Relaxed structures from a DFT study of N on O's site next to Sn on Zn's site in ZnO (P63mc)

They can include metastable forms, forms that only their symmetry keeps from distorting, and reference structures, such as a clean host or a free molecule. Many lattices were held, and may come from another functional. Learned potentials proposed many of the starting structures, and made any amorphous part.

A supercell with the defect (1 N, 69 O, 1 Sn and 69 Zn atoms, charge +1), relaxed in r2SCAN:
140
Lattice="0 11.2078 -5.2115 8.0885 -8.4059 -5.2115 -8.0885 -8.4059 -5.2115" pbc="T T T"
O 0.003 -9.326 -13.664
O 0.011 -3.738 -13.661
Zn 0.002 -7.468 -13.02
Zn -1.613 -4.67 -13.032
Zn 1.617 -4.669 -13.008
Zn -3.229 -1.88 -13.038
Zn 0.005 -1.865 -13.022
Zn 3.231 -1.864 -13.008
O 1.622 -10.272 -11.054
O -1.613 -4.665 -11.056
O -3.235 -1.861 -11.062
O -4.851 0.934 -11.06
O -1.62 0.936 -11.057
O 0.01 -13.063 -11.04
O -1.61 -10.268 -11.05
O -3.221 -7.471 -11.046
O 0.008 -7.473 -11.048
O 3.231 -7.473 -11.05
O 1.618 -4.669 -11.043
O 0.004 -1.867 -11.05
O 3.232 -1.869 -11.036
O 1.618 0.929 -11.04
O 4.848 0.932 -11.045
Zn -0.06 -14.906 -10.402
Zn -1.619 -12.134 -10.427
Zn 1.619 -12.128 -10.412
Zn 0.009 -9.34 -10.42
Zn -1.599 -6.529 -10.433
Zn 1.622 -6.536 -10.417
Zn -3.225 -3.724 -10.438
Zn 0.003 -3.732 -10.422
Zn 3.236 -3.738 -10.415
Zn -4.85 -0.946 -10.42
Zn -1.615 -0.934 -10.434
Zn 1.616 -0.935 -10.406
Zn 4.85 -0.935 -10.418
Zn -6.466 1.801 -10.383
Zn -3.228 1.863 -10.419
Zn 0.001 1.865 -10.425
Zn 3.232 1.865 -10.411
Zn 6.463 1.861 -10.418
O -3.233 -9.343 -8.451
O -1.606 -6.527 -8.454
O -3.226 -3.732 -8.458
O 6.454 -3.702 -8.451
O -1.62 -0.935 -8.458
O -3.244 1.875 -8.453
O -1.631 4.67 -8.458
O 1.616 4.67 -8.458
O -1.616 -12.147 -8.448
O 1.622 -12.143 -8.44
O 0.002 -9.339 -8.444
O 3.227 -9.344 -8.444
O -4.827 -6.552 -8.444
O 1.613 -6.534 -8.443
O 4.818 -6.537 -8.446
O -6.47 -3.718 -8.449
O 0.001 -3.732 -8.445
O 3.234 -3.734 -8.439
O -4.852 -0.926 -8.45
O 1.614 -0.932 -8.421
O 4.851 -0.924 -8.441
O -6.467 1.876 -8.44
O -0.002 1.868 -8.446
O 3.233 1.87 -8.424
O 6.479 1.868 -8.442
O -4.856 4.67 -8.434
O 4.857 4.664 -8.447
Zn -4.787 -10.341 -7.807
Zn -1.6 -10.285 -7.822
Zn 1.618 -10.277 -7.807
Zn 4.835 -10.28 -7.811
Zn -3.149 -7.5 -7.806
Zn 0.01 -7.474 -7.822
Zn 3.218 -7.48 -7.813
Zn -1.609 -4.66 -7.819
Zn 1.618 -4.668 -7.823
Zn 4.856 -4.669 -7.826
Zn -4.844 -4.586 -7.813
Zn -6.473 -1.85 -7.815
Zn -3.235 -1.857 -7.82
Zn -0.014 -1.869 -7.823
Zn 3.244 -1.871 -7.827
Zn 6.472 -1.848 -7.815
Zn -4.846 0.935 -7.806
Zn -1.624 0.933 -7.838
Zn 1.609 0.94 -7.816
Zn 4.861 0.939 -7.824
Zn -3.231 3.732 -7.801
Zn -0.007 3.743 -7.841
Zn 3.23 3.748 -7.829
Zn -1.631 6.53 -7.822
Zn 1.616 6.526 -7.818
O -6.445 -7.486 -5.858
O -4.859 -4.678 -5.852
O -1.641 0.928 -5.872
O -0.008 3.76 -5.874
O 0.005 9.349 -5.855
O -3.241 -7.477 -5.848
O -0.006 -7.476 -5.843
O 3.23 -7.48 -5.834
O 6.466 -7.485 -5.826
O -1.631 -4.674 -5.845
O 1.613 -4.672 -5.845
O 4.863 -4.677 -5.843
O -3.242 -1.871 -5.845
O -0.017 -1.873 -5.833
O 3.247 -1.877 -5.835
O 1.62 0.933 -5.807
O -3.236 3.737 -5.834
O 3.233 3.754 -5.837
O -1.621 6.549 -5.848
O 1.617 6.548 -5.845
Zn 1.615 -0.965 -5.309
Zn 3.259 1.887 -5.309
Zn -4.794 -6.506 -5.165
Zn -1.612 -6.537 -5.217
Zn 1.614 -6.541 -5.224
Zn 4.843 -6.544 -5.217
Zn -0.007 -3.751 -5.227
Zn 3.24 -3.757 -5.23
Zn -3.236 -3.729 -5.207
Zn -4.854 -0.931 -5.207
Zn -1.636 -0.921 -5.211
Zn 4.864 -0.937 -5.223
Zn -3.241 1.868 -5.21
Zn -0.051 1.899 -5.235
Zn -1.62 4.681 -5.216
Zn 1.6 4.678 -5.217
Zn -0.005 7.467 -5.213
N -0.07 1.908 -3.262
O 3.233 -3.755 -3.249
O -3.244 -3.741 -3.235
O 0.001 -3.749 -3.247
O 1.644 -0.951 -3.232
O -1.634 -0.945 -3.233
Sn 1.556 0.969 -2.661
Zn -0.068 -1.921 -2.607
Zn -1.654 0.947 -2.609
Zn -0.03 3.762 -2.614
